Relaxed structures: I41/amd YSi2(101) on P4/nmm BiOF(001)

4 cells of YSi2(101) on 8 of BiOF(001), with [11-1] along [100]; the film is strained by −2.5% and −4.6% in the plane and +4.6% along its normal. The learned potential PET-MAD placed the film on the substrate, for up to three pairs of terminations. DFT then relaxed up to 6 Å on each side of the interface, with the rest of the substrate held and the rest of the film rigid, and the same atoms of each slab alone.

The interface (48 Bi, 48 F, 48 O, 64 Si and 32 Y atoms), relaxed in r2SCAN+rVV10:
240
Lattice="-7.4578 0 0 -3.7289 -14.9156 0 0 0 48" pbc="T T F"
F -9.186 -14.742 7.159
F -5.457 -14.742 7.159
F -9.186 -11.014 7.159
F -5.457 -11.014 7.159
F -9.186 -7.285 7.159
F -5.457 -7.285 7.159
F -5.457 -3.556 7.159
F -1.728 -3.556 7.159
Bi -7.56 -13.169 7.983
Bi -3.831 -13.169 7.983
Bi -7.56 -9.441 7.983
Bi -3.831 -9.441 7.983
Bi -7.56 -5.712 7.983
Bi -3.831 -5.712 7.983
Bi -7.56 -1.983 7.983
Bi -3.831 -1.983 7.983
O -9.342 -13.069 9.291
O -5.614 -13.069 9.291
O -7.473 -11.209 9.29
O -3.745 -11.209 9.29
O -9.342 -9.34 9.291
O -5.614 -9.34 9.291
O -7.473 -7.48 9.29
O -3.745 -7.48 9.29
O -5.614 -5.611 9.291
O -1.885 -5.611 9.291
O -7.473 -3.751 9.29
O -3.744 -3.751 9.29
O -5.614 -1.882 9.291
O -1.885 -1.882 9.291
O -3.745 -0.022 9.29
O -0.016 -0.022 9.29
Bi -9.367 -11.247 10.579
Bi -5.639 -11.247 10.579
Bi -5.639 -7.518 10.579
Bi -1.91 -7.518 10.579
Bi -5.639 -3.789 10.579
Bi -1.91 -3.789 10.579
Bi -5.639 -0.06 10.579
Bi -1.91 -0.06 10.579
F -7.409 -12.978 11.452
F -3.68 -12.978 11.452
F -7.409 -9.249 11.452
F -3.68 -9.249 11.452
F -7.409 -5.52 11.452
F -3.68 -5.52 11.452
F -7.409 -1.791 11.452
F -3.68 -1.791 11.452
F -9.322 -11.187 13.332
F -5.593 -11.187 13.332
F -5.593 -7.458 13.332
F -1.864 -7.458 13.332
F -5.593 -3.729 13.332
F -1.864 -3.729 13.332
F -5.593 0 13.332
F -1.864 0 13.332
Bi -7.458 -13.051 14.182
Bi -3.729 -13.051 14.182
Bi -7.458 -9.322 14.182
Bi -3.729 -9.322 14.182
Bi -7.458 -5.593 14.182
Bi -3.729 -5.593 14.182
Bi -7.458 -1.864 14.182
Bi -3.729 -1.864 14.182
O -9.322 -13.051 15.48
O -5.593 -13.051 15.48
O -7.458 -11.187 15.48
O -3.729 -11.187 15.48
O -9.322 -9.322 15.48
O -5.593 -9.322 15.48
O -7.458 -7.458 15.48
O -3.729 -7.458 15.48
O -5.593 -5.593 15.48
O -1.864 -5.593 15.48
O -7.458 -3.729 15.48
O -3.729 -3.729 15.48
O -5.593 -1.864 15.48
O -1.864 -1.864 15.48
O -3.729 0 15.48
O 0 0 15.48
Bi -9.322 -11.187 16.777
Bi -5.593 -11.187 16.777
Bi -5.593 -7.458 16.777
Bi -1.864 -7.458 16.777
Bi -5.593 -3.729 16.777
Bi -1.864 -3.729 16.777
Bi -5.593 0 16.777
Bi -1.864 0 16.777
F -7.458 -13.051 17.627
F -3.729 -13.051 17.627
F -7.458 -9.322 17.627
F -3.729 -9.322 17.627
F -7.458 -5.593 17.627
F -3.729 -5.593 17.627
F -7.458 -1.864 17.627
F -3.729 -1.864 17.627
F -9.417 -10.823 19.434
F -2.023 -0.087 19.392
F -5.44 -10.909 19.507
F -9.097 -7.565 19.546
F -5.526 -4.086 19.539
F -1.965 -4.072 19.547
F -5.297 -0.033 19.483
F -5.721 -7.528 19.555
Bi -3.703 -9.396 20.323
Bi -7.406 -9.324 20.347
Bi -7.401 -13.217 20.387
Bi -3.695 -13.141 20.355
Bi -7.442 -5.659 20.397
Bi -3.759 -5.575 20.406
Bi -7.424 -1.95 20.433
Bi -3.757 -1.788 20.43
O -9.296 -12.949 21.404
O -0.096 -0.084 21.459
O -5.596 -1.972 21.625
O -3.713 -11.171 21.654
O -9.263 -9.375 21.673
O -7.408 -7.517 21.747
O -1.871 -5.709 21.695
O -1.847 -2.027 21.736
O -3.561 -0.019 21.656
O -5.445 -13.042 21.773
O -7.332 -11.274 21.76
O -5.575 -9.326 21.783
O -3.75 -7.511 21.828
O -5.594 -5.651 21.821
O -7.447 -3.82 21.76
O -3.743 -3.816 21.79
Bi -9.249 -11.321 22.849
Bi -1.742 -0.073 22.917
Bi -5.533 -11.207 22.972
Bi -9.325 -7.588 22.961
Bi -5.593 -7.482 23.003
Bi -1.857 -3.882 22.972
Bi -5.55 -3.616 23.045
Bi -9.618 -14.389 24.248
F -7.435 -9.718 24.196
F -6.514 -13.128 24.296
F -7.915 -5.936 24.285
F -1.046 -2.115 24.482
Si -4.778 -1.592 25.479
Si -3.907 -4.963 25.596
Si -3.112 -8.714 25.664
Si -9.725 -12.224 25.869
F -5.987 -11.293 26.021
F -6.839 -7.715 25.966
F -7.764 -4.015 26.027
F -1.45 -0.06 26.02
Y -7.007 -13.58 26.359
Y -7.796 -9.871 26.371
Y -8.615 -6.161 26.372
Y -2.056 -2.408 26.388
Y -10.778 -14.646 27.367
Y -5.103 -7.196 27.395
Y -6.045 -3.51 27.436
Y -4.267 -10.922 27.497
Si -4.47 -1.077 27.756
Si -2.568 -8.507 27.891
Si -3.435 -4.772 27.853
Si -9.117 -12.252 28.082
Si -7.045 -11.667 28.898
Si -8.005 -7.946 28.868
Si -1.438 -4.224 28.887
Si -2.478 -0.533 28.856
Si -5.387 -13.281 29.023
Si -6.271 -9.478 29.049
Si -7.153 -5.78 29.033
Si -0.668 -2.023 29.014
Si -4.095 -8.868 29.711
Si -4.972 -5.158 29.686
Si -5.951 -1.417 29.688
Si -3.264 -12.653 29.776
Y -8.123 -13.951 30.516
Y -9.059 -10.228 30.491
Y -2.515 -6.494 30.488
Y -3.449 -2.771 30.492
Y -5.357 -11.224 31.399
Y -6.268 -7.486 31.403
Y -7.187 -3.753 31.387
Y -0.688 -0.049 31.409
Si -10.229 -12.52 32.048
Si -3.703 -8.791 32.048
Si -4.636 -5.062 32.048
Si -5.568 -1.333 32.048
Si -8.071 -11.962 32.704
Si -9.003 -8.233 32.704
Si -2.477 -4.504 32.704
Si -3.41 -0.775 32.704
Si -6.431 -13.522 33.108
Si -7.364 -9.793 33.108
Si -8.296 -6.065 33.108
Si -1.77 -2.336 33.108
Si -4.276 -12.959 33.762
Si -5.208 -9.23 33.762
Si -6.14 -5.501 33.762
Si -7.072 -1.772 33.762
Y -9.114 -14.232 34.416
Y -10.046 -10.503 34.416
Y -3.521 -6.774 34.416
Y -4.453 -3.045 34.416
Y -6.345 -11.502 35.389
Y -7.277 -7.773 35.389
Y -8.209 -4.044 35.389
Y -1.683 -0.315 35.389
Si -3.763 -12.8 36.043
Si -4.695 -9.071 36.043
Si -5.628 -5.342 36.043
Si -6.56 -1.613 36.043
Si -9.073 -12.225 36.697
Si -2.547 -8.496 36.697
Si -3.48 -4.767 36.697
Si -4.412 -1.038 36.697
Si -7.425 -13.786 37.045
Si -8.357 -10.057 37.045
Si -1.831 -6.328 37.045
Si -2.764 -2.599 37.045
Si -5.298 -13.201 37.76
Si -6.231 -9.473 37.76
Si -7.163 -5.744 37.76
Si -0.637 -2.015 37.76
Y -10.198 -14.516 38.321
Y -3.673 -10.787 38.321
Y -4.605 -7.059 38.321
Y -5.537 -3.33 38.321
Y -7.474 -11.796 39.348
Y -8.406 -8.067 39.348
Y -1.881 -4.338 39.348
Y -2.813 -0.609 39.348
Si -4.934 -13.11 40.063
Si -5.866 -9.381 40.063
Si -6.799 -5.652 40.063
Si -7.731 -1.923 40.063
Si -10.213 -12.526 40.633
Si -3.688 -8.797 40.633
Si -4.62 -5.068 40.633
Si -5.552 -1.339 40.633
Si -8.572 -14.094 40.995
Si -9.504 -10.365 40.995
Si -2.979 -6.636 40.995
Si -3.911 -2.907 40.995

The strained slab of I41/amd YSi2(101) alone (64 Si and 32 Y atoms), relaxed in r2SCAN+rVV10:
96
Lattice="-7.4578 0 0 -3.7289 -14.9156 0 0 0 28.8" pbc="T T F"
Si -9.777 -12.63 6.821
Si -3.251 -8.901 6.821
Si -4.184 -5.172 6.822
Si -5.116 -1.443 6.821
Y -7.272 -13.971 7.559
Y -8.204 -10.242 7.559
Y -1.679 -6.513 7.559
Y -2.611 -2.784 7.559
Y -10.787 -14.889 8.535
Y -4.262 -11.159 8.535
Y -5.194 -7.431 8.535
Y -6.126 -3.702 8.535
Si -9.206 -12.492 9.06
Si -2.68 -8.763 9.06
Si -3.612 -5.034 9.06
Si -4.544 -1.305 9.06
Si -7.042 -11.9 9.655
Si -7.975 -8.171 9.655
Si -1.449 -4.442 9.655
Si -2.381 -0.713 9.654
Si -5.412 -13.467 10.057
Si -6.344 -9.738 10.057
Si -7.276 -6.009 10.057
Si -0.751 -2.28 10.057
Si -3.26 -12.88 10.769
Si -4.192 -9.151 10.769
Si -5.124 -5.423 10.769
Si -6.057 -1.694 10.769
Y -8.071 -14.171 11.394
Y -9.004 -10.443 11.394
Y -2.478 -6.714 11.394
Y -3.41 -2.985 11.394
Y -5.384 -11.462 12.311
Y -6.316 -7.733 12.311
Y -7.248 -4.004 12.311
Y -0.723 -0.275 12.311
Si -10.177 -12.726 13.014
Si -3.652 -8.998 13.014
Si -4.584 -5.269 13.014
Si -5.516 -1.54 13.014
Si -8.019 -12.169 13.67
Si -8.951 -8.44 13.67
Si -2.426 -4.711 13.67
Si -3.358 -0.982 13.67
Si -6.38 -13.729 14.074
Si -7.312 -10 14.074
Si -8.244 -6.271 14.074
Si -1.719 -2.542 14.074
Si -4.224 -13.165 14.728
Si -5.156 -9.437 14.728
Si -6.088 -5.708 14.728
Si -7.021 -1.979 14.728
Y -9.062 -14.438 15.382
Y -9.994 -10.71 15.382
Y -3.469 -6.981 15.382
Y -4.401 -3.252 15.382
Y -6.293 -11.709 16.355
Y -7.225 -7.98 16.355
Y -8.157 -4.251 16.355
Y -1.632 -0.522 16.355
Si -3.712 -13.007 17.009
Si -4.644 -9.278 17.009
Si -5.576 -5.549 17.009
Si -6.508 -1.82 17.009
Si -9.021 -12.431 17.663
Si -2.496 -8.703 17.663
Si -3.428 -4.974 17.663
Si -4.36 -1.245 17.663
Si -7.373 -13.993 18.011
Si -8.305 -10.264 18.011
Si -1.78 -6.535 18.011
Si -2.712 -2.806 18.011
Si -5.247 -13.408 18.726
Si -6.179 -9.679 18.726
Si -7.111 -5.95 18.726
Si -0.586 -2.221 18.726
Y -10.146 -14.723 19.287
Y -3.621 -10.994 19.287
Y -4.553 -7.265 19.287
Y -5.485 -3.536 19.287
Y -7.422 -12.002 20.314
Y -8.355 -8.274 20.314
Y -1.829 -4.545 20.314
Y -2.761 -0.816 20.314
Si -4.882 -13.317 21.029
Si -5.815 -9.588 21.029
Si -6.747 -5.859 21.029
Si -7.679 -2.13 21.029
Si -10.162 -12.732 21.599
Si -3.636 -9.004 21.599
Si -4.568 -5.275 21.599
Si -5.501 -1.546 21.599
Si -8.52 -14.301 21.961
Si -9.452 -10.572 21.961
Si -2.927 -6.843 21.961
Si -3.859 -3.114 21.961

The interface (48 Bi, 48 F, 48 O, 64 Si and 32 Y atoms), relaxed in r2SCAN+rVV10:
240
Lattice="-7.4578 0 0 -3.7289 -14.9156 0 0 0 48" pbc="T T F"
F -9.186 -14.742 7.342
F -5.457 -14.742 7.342
F -9.186 -11.014 7.342
F -5.457 -11.014 7.342
F -9.186 -7.285 7.342
F -5.457 -7.285 7.342
F -5.457 -3.556 7.342
F -1.728 -3.556 7.342
Bi -7.56 -13.169 8.166
Bi -3.831 -13.169 8.166
Bi -7.56 -9.441 8.166
Bi -3.831 -9.441 8.166
Bi -7.56 -5.712 8.166
Bi -3.831 -5.712 8.166
Bi -7.56 -1.983 8.166
Bi -3.831 -1.983 8.166
O -9.342 -13.069 9.474
O -5.614 -13.069 9.474
O -7.473 -11.209 9.473
O -3.745 -11.209 9.473
O -9.342 -9.34 9.474
O -5.614 -9.34 9.474
O -7.473 -7.48 9.473
O -3.745 -7.48 9.473
O -5.614 -5.611 9.474
O -1.885 -5.611 9.474
O -7.473 -3.751 9.473
O -3.744 -3.751 9.473
O -5.614 -1.882 9.474
O -1.885 -1.882 9.474
O -3.745 -0.022 9.473
O -0.016 -0.022 9.473
Bi -9.367 -11.247 10.762
Bi -5.639 -11.247 10.762
Bi -5.639 -7.518 10.762
Bi -1.91 -7.518 10.762
Bi -5.639 -3.789 10.762
Bi -1.91 -3.789 10.762
Bi -5.639 -0.06 10.762
Bi -1.91 -0.06 10.762
F -7.409 -12.978 11.635
F -3.68 -12.978 11.635
F -7.409 -9.249 11.635
F -3.68 -9.249 11.635
F -7.409 -5.52 11.635
F -3.68 -5.52 11.635
F -7.409 -1.791 11.635
F -3.68 -1.791 11.635
F -9.322 -11.187 13.515
F -5.593 -11.187 13.515
F -5.593 -7.458 13.515
F -1.864 -7.458 13.515
F -5.593 -3.729 13.515
F -1.864 -3.729 13.515
F -5.593 0 13.515
F -1.864 0 13.515
Bi -7.458 -13.051 14.365
Bi -3.729 -13.051 14.365
Bi -7.458 -9.322 14.365
Bi -3.729 -9.322 14.365
Bi -7.458 -5.593 14.365
Bi -3.729 -5.593 14.365
Bi -7.458 -1.864 14.365
Bi -3.729 -1.864 14.365
O -9.322 -13.051 15.662
O -5.593 -13.051 15.662
O -7.458 -11.187 15.662
O -3.729 -11.187 15.662
O -9.322 -9.322 15.662
O -5.593 -9.322 15.662
O -7.458 -7.458 15.662
O -3.729 -7.458 15.662
O -5.593 -5.593 15.662
O -1.864 -5.593 15.662
O -7.458 -3.729 15.662
O -3.729 -3.729 15.662
O -5.593 -1.864 15.662
O -1.864 -1.864 15.662
O -3.729 0 15.662
O 0 0 15.662
Bi -9.322 -11.187 16.96
Bi -5.593 -11.187 16.96
Bi -5.593 -7.458 16.96
Bi -1.864 -7.458 16.96
Bi -5.593 -3.729 16.96
Bi -1.864 -3.729 16.96
Bi -5.593 0 16.96
Bi -1.864 0 16.96
F -7.458 -13.051 17.809
F -3.729 -13.051 17.809
F -7.458 -9.322 17.809
F -3.729 -9.322 17.809
F -7.458 -5.593 17.809
F -3.729 -5.593 17.809
F -7.458 -1.864 17.809
F -3.729 -1.864 17.809
F -9.292 -14.878 19.647
F -5.659 -14.854 19.657
F -9.388 -11.123 19.703
F -5.591 -11.108 19.736
F -9.318 -7.526 19.706
F -5.609 -7.544 19.73
F -5.605 -3.864 19.679
F -1.798 -3.814 19.664
Bi -3.757 -13.035 20.528
Bi -7.441 -5.63 20.522
Bi -7.468 -1.887 20.493
Bi -7.465 -13.139 20.562
Bi -7.428 -9.38 20.592
Bi -3.729 -9.317 20.577
Bi -3.721 -5.596 20.58
Bi -3.726 -1.892 20.56
O -7.453 -0.016 21.743
O -9.348 -13.082 21.793
O -9.328 -9.345 21.827
O -1.841 -5.596 21.786
O -3.75 -3.753 21.848
O -7.411 -3.737 21.763
O -5.6 -1.893 21.813
O -1.861 -1.886 21.762
O -3.758 -0.048 21.84
O -5.619 -13.079 21.864
O -7.453 -11.231 21.92
O -3.758 -11.184 21.871
O -7.405 -7.489 21.88
O -3.752 -7.474 21.932
O -5.572 -5.622 21.913
O -5.596 -9.353 22.024
Bi -9.35 -11.223 23.107
Bi -9.268 -7.477 23.136
Bi -5.651 -3.734 23.116
Bi -1.764 -3.748 23.114
Bi -5.671 -0.028 23.07
Bi -5.598 -11.278 23.198
Bi -5.62 -7.448 23.179
Bi -1.762 -0.045 23.17
F -3.771 -13.229 23.798
F -7.47 -5.4 23.805
F -7.507 -1.764 23.763
F -7.712 -13.195 24.034
F -7.886 -9.327 24.078
F -3.684 -1.944 24.051
F -3.392 -5.507 24.16
F -3.101 -9.317 24.296
Y -9.072 -9.417 26.135
Y -8.025 -13.177 26.244
Y -2.642 -5.71 26.271
Y -3.484 -2.004 26.259
Si -5.543 -14.559 26.544
Si -6.491 -10.769 26.533
Si -7.553 -7.02 26.552
Si -0.996 -3.366 26.557
Si -6.264 -2.742 27.018
Si -10.853 -13.937 27.149
Si -5.377 -6.468 27.118
Si -4.377 -10.202 27.255
Si -10.175 -11.765 27.643
Si -3.733 -8.02 27.715
Si -5.545 -0.608 27.736
Si -4.695 -4.305 27.772
Si -8.009 -11.156 28.349
Si -7.065 -14.909 28.363
Si -8.996 -7.499 28.376
Si -2.47 -3.747 28.384
Y -5.412 -12.478 29.044
Y -7.345 -5.037 29.027
Y -0.778 -1.311 29.021
Y -6.372 -8.739 29.057
Y -9.198 -13.485 29.997
Y -2.684 -9.762 30.022
Y -3.627 -6.029 30.021
Y -4.543 -2.293 30.018
Si -6.597 -14.778 30.635
Si -7.538 -11.051 30.624
Si -8.476 -7.323 30.629
Si -1.943 -3.593 30.637
Si -4.443 -14.205 31.317
Si -5.385 -10.476 31.327
Si -6.318 -6.744 31.321
Si -7.242 -3.016 31.311
Si -3.711 -12.03 31.745
Si -4.644 -8.301 31.745
Si -5.576 -4.572 31.745
Si -6.508 -0.843 31.745
Si -9.013 -11.466 32.399
Si -2.488 -7.737 32.399
Si -3.42 -4.008 32.399
Si -4.352 -0.279 32.399
Y -6.394 -12.739 33.053
Y -7.326 -9.01 33.053
Y -8.258 -5.281 33.053
Y -1.733 -1.552 33.053
Y -10.15 -13.738 34.026
Y -3.624 -10.009 34.026
Y -4.557 -6.28 34.026
Y -5.489 -2.551 34.026
Si -8.465 -11.282 34.675
Si -1.939 -7.553 34.675
Si -2.871 -3.824 34.675
Si -3.804 -0.095 34.675
Si -5.374 -14.453 35.331
Si -6.306 -10.724 35.331
Si -7.239 -6.995 35.331
Si -8.171 -3.266 35.331
Si -4.667 -12.284 35.735
Si -5.599 -8.556 35.735
Si -6.532 -4.827 35.735
Si -7.464 -1.098 35.735
Si -9.992 -11.7 36.366
Si -3.467 -7.971 36.366
Si -4.399 -4.242 36.366
Si -5.331 -0.514 36.366
Y -7.355 -12.987 36.998
Y -8.287 -9.258 36.998
Y -1.761 -5.529 36.998
Y -2.693 -1.8 36.998
Y -3.714 -14.001 38.027
Y -4.646 -10.272 38.027
Y -5.578 -6.543 38.027
Y -6.51 -2.814 38.027
Si -9.475 -11.561 38.607
Si -2.95 -7.832 38.607
Si -3.882 -4.103 38.607
Si -4.814 -0.374 38.607
Si -6.337 -14.702 39.251
Si -7.269 -10.973 39.251
Si -8.201 -7.244 39.251
Si -1.676 -3.515 39.251
Si -5.696 -12.556 39.959
Si -6.628 -8.827 39.959
Si -7.56 -5.098 39.959
Si -1.035 -1.369 39.959
Si -3.504 -11.926 40.416
Si -4.436 -8.197 40.416
Si -5.368 -4.468 40.416
Si -6.3 -0.74 40.416
Y -8.483 -13.281 40.656
Y -9.415 -9.552 40.656
Y -2.89 -5.823 40.656
Y -3.822 -2.094 40.656

The strained slab of I41/amd YSi2(101) alone (64 Si and 32 Y atoms), relaxed in r2SCAN+rVV10:
96
Lattice="-7.4578 0 0 -3.7289 -14.9156 0 0 0 28" pbc="T T F"
Y -8.159 -13.239 6.83
Y -9.092 -9.51 6.83
Y -2.566 -5.781 6.83
Y -3.498 -2.052 6.83
Si -5.667 -14.582 7.023
Si -6.6 -10.853 7.023
Si -7.532 -7.124 7.023
Si -1.006 -3.396 7.023
Si -3.506 -13.984 7.616
Si -4.438 -10.255 7.616
Si -5.37 -6.527 7.616
Si -6.302 -2.798 7.616
Si -10.277 -11.823 8.194
Si -3.752 -8.094 8.194
Si -4.684 -4.365 8.194
Si -5.616 -0.636 8.194
Si -8.072 -11.248 8.87
Si -9.004 -7.519 8.87
Si -2.479 -3.79 8.87
Si -3.411 -0.061 8.87
Y -5.465 -12.528 9.528
Y -6.397 -8.799 9.528
Y -7.329 -5.07 9.528
Y -0.804 -1.341 9.528
Y -9.248 -13.535 10.484
Y -2.722 -9.806 10.484
Y -3.654 -6.077 10.484
Y -4.587 -2.348 10.484
Si -6.638 -14.82 11.12
Si -7.57 -11.091 11.12
Si -8.502 -7.362 11.12
Si -1.977 -3.633 11.12
Si -4.486 -14.251 11.803
Si -5.418 -10.522 11.803
Si -6.351 -6.793 11.803
Si -7.283 -3.064 11.803
Si -3.766 -12.082 12.207
Si -4.699 -8.353 12.207
Si -5.631 -4.625 12.207
Si -6.563 -0.896 12.207
Si -9.068 -11.519 12.86
Si -2.543 -7.79 12.86
Si -3.475 -4.061 12.86
Si -4.407 -0.332 12.86
Y -6.449 -12.792 13.514
Y -7.381 -9.063 13.514
Y -8.313 -5.334 13.514
Y -1.788 -1.605 13.514
Y -10.205 -13.791 14.488
Y -3.679 -10.062 14.488
Y -4.612 -6.333 14.488
Y -5.544 -2.604 14.488
Si -8.52 -11.335 15.136
Si -1.994 -7.606 15.136
Si -2.926 -3.877 15.136
Si -3.858 -0.148 15.136
Si -5.429 -14.506 15.793
Si -6.362 -10.777 15.793
Si -7.294 -7.048 15.793
Si -8.226 -3.319 15.793
Si -4.722 -12.337 16.196
Si -5.654 -8.608 16.196
Si -6.587 -4.879 16.196
Si -7.519 -1.151 16.196
Si -10.047 -11.753 16.827
Si -3.522 -8.024 16.827
Si -4.454 -4.295 16.827
Si -5.386 -0.566 16.827
Y -7.41 -13.04 17.46
Y -8.342 -9.311 17.46
Y -1.816 -5.582 17.46
Y -2.748 -1.853 17.46
Y -3.769 -14.053 18.488
Y -4.701 -10.325 18.488
Y -5.633 -6.596 18.488
Y -6.565 -2.867 18.488
Si -9.53 -11.613 19.069
Si -3.005 -7.885 19.069
Si -3.937 -4.156 19.069
Si -4.869 -0.427 19.069
Si -6.392 -14.754 19.713
Si -7.324 -11.025 19.713
Si -8.256 -7.297 19.713
Si -1.731 -3.568 19.713
Si -5.751 -12.608 20.421
Si -6.683 -8.88 20.421
Si -7.615 -5.151 20.421
Si -1.09 -1.422 20.421
Si -3.559 -11.979 20.877
Si -4.491 -8.25 20.877
Si -5.423 -4.521 20.877
Si -6.355 -0.792 20.877
Y -8.538 -13.334 21.118
Y -9.47 -9.605 21.118
Y -2.945 -5.876 21.118
Y -3.877 -2.147 21.118

The strained slab of I41/amd YSi2(101) alone (64 Si and 32 Y atoms), relaxed in r2SCAN+rVV10:
96
Lattice="-7.4578 0 0 -3.7289 -14.9156 0 0 0 28.8" pbc="T T F"
Si -10.069 -13.194 6.813
Si -3.543 -9.465 6.813
Si -4.476 -5.736 6.813
Si -5.408 -2.007 6.813
Si -8.401 -14.752 7.143
Si -9.334 -11.023 7.143
Si -2.808 -7.294 7.143
Si -3.74 -3.565 7.143
Si -6.235 -14.185 7.724
Si -7.168 -10.456 7.724
Si -8.1 -6.727 7.724
Si -1.574 -2.998 7.724
Y -4.648 -11.776 8.488
Y -5.58 -8.047 8.488
Y -6.512 -4.318 8.488
Y -7.445 -0.589 8.488
Y -8.413 -12.767 9.498
Y -9.345 -9.038 9.498
Y -2.82 -5.309 9.498
Y -3.752 -1.58 9.498
Si -5.861 -14.081 10.038
Si -6.793 -10.352 10.038
Si -7.725 -6.623 10.038
Si -1.2 -2.894 10.038
Si -3.72 -13.498 10.749
Si -4.652 -9.769 10.749
Si -5.585 -6.04 10.749
Si -6.517 -2.311 10.749
Si -3.001 -11.341 11.125
Si -3.933 -7.612 11.125
Si -4.865 -3.883 11.125
Si -5.797 -0.154 11.125
Si -7.375 -14.462 11.787
Si -8.308 -10.733 11.787
Si -1.782 -7.004 11.787
Si -2.714 -3.276 11.787
Y -5.723 -12.047 12.445
Y -6.655 -8.318 12.445
Y -7.587 -4.589 12.445
Y -1.062 -0.86 12.445
Y -9.479 -13.046 13.418
Y -2.953 -9.317 13.418
Y -3.885 -5.588 13.418
Y -4.818 -1.859 13.418
Si -6.861 -14.319 14.067
Si -7.793 -10.59 14.067
Si -8.726 -6.861 14.067
Si -2.2 -3.132 14.067
Si -4.703 -13.761 14.723
Si -5.635 -10.032 14.723
Si -6.567 -6.303 14.723
Si -7.5 -2.574 14.723
Si -3.996 -11.592 15.127
Si -4.928 -7.863 15.127
Si -5.86 -4.135 15.127
Si -6.793 -0.406 15.127
Si -8.366 -14.758 15.781
Si -9.298 -11.029 15.781
Si -2.772 -7.3 15.781
Si -3.704 -3.571 15.781
Y -6.678 -12.302 16.435
Y -7.611 -8.573 16.435
Y -8.543 -4.844 16.435
Y -2.017 -1.115 16.435
Y -10.485 -13.315 17.382
Y -3.96 -9.586 17.382
Y -4.892 -5.858 17.382
Y -5.824 -2.129 17.382
Si -7.861 -14.603 18.037
Si -8.794 -10.874 18.037
Si -2.268 -7.145 18.037
Si -3.2 -3.416 18.037
Si -5.727 -14.026 18.711
Si -6.659 -10.297 18.711
Si -7.591 -6.568 18.711
Si -1.066 -2.839 18.711
Si -5.021 -11.86 19.051
Si -5.953 -8.131 19.051
Si -6.885 -4.402 19.051
Si -0.36 -0.674 19.051
Si -2.874 -11.275 19.716
Si -3.807 -7.546 19.716
Si -4.739 -3.817 19.716
Si -5.671 -0.088 19.716
Y -7.773 -12.592 20.329
Y -8.705 -8.864 20.329
Y -2.18 -5.135 20.329
Y -3.112 -1.406 20.329
Y -3.939 -13.541 21.21
Y -4.871 -9.813 21.21
Y -5.803 -6.084 21.21
Y -6.735 -2.355 21.21
Si -8.879 -14.875 21.959
Si -9.811 -11.146 21.959
Si -3.285 -7.418 21.959
Si -4.217 -3.689 21.959
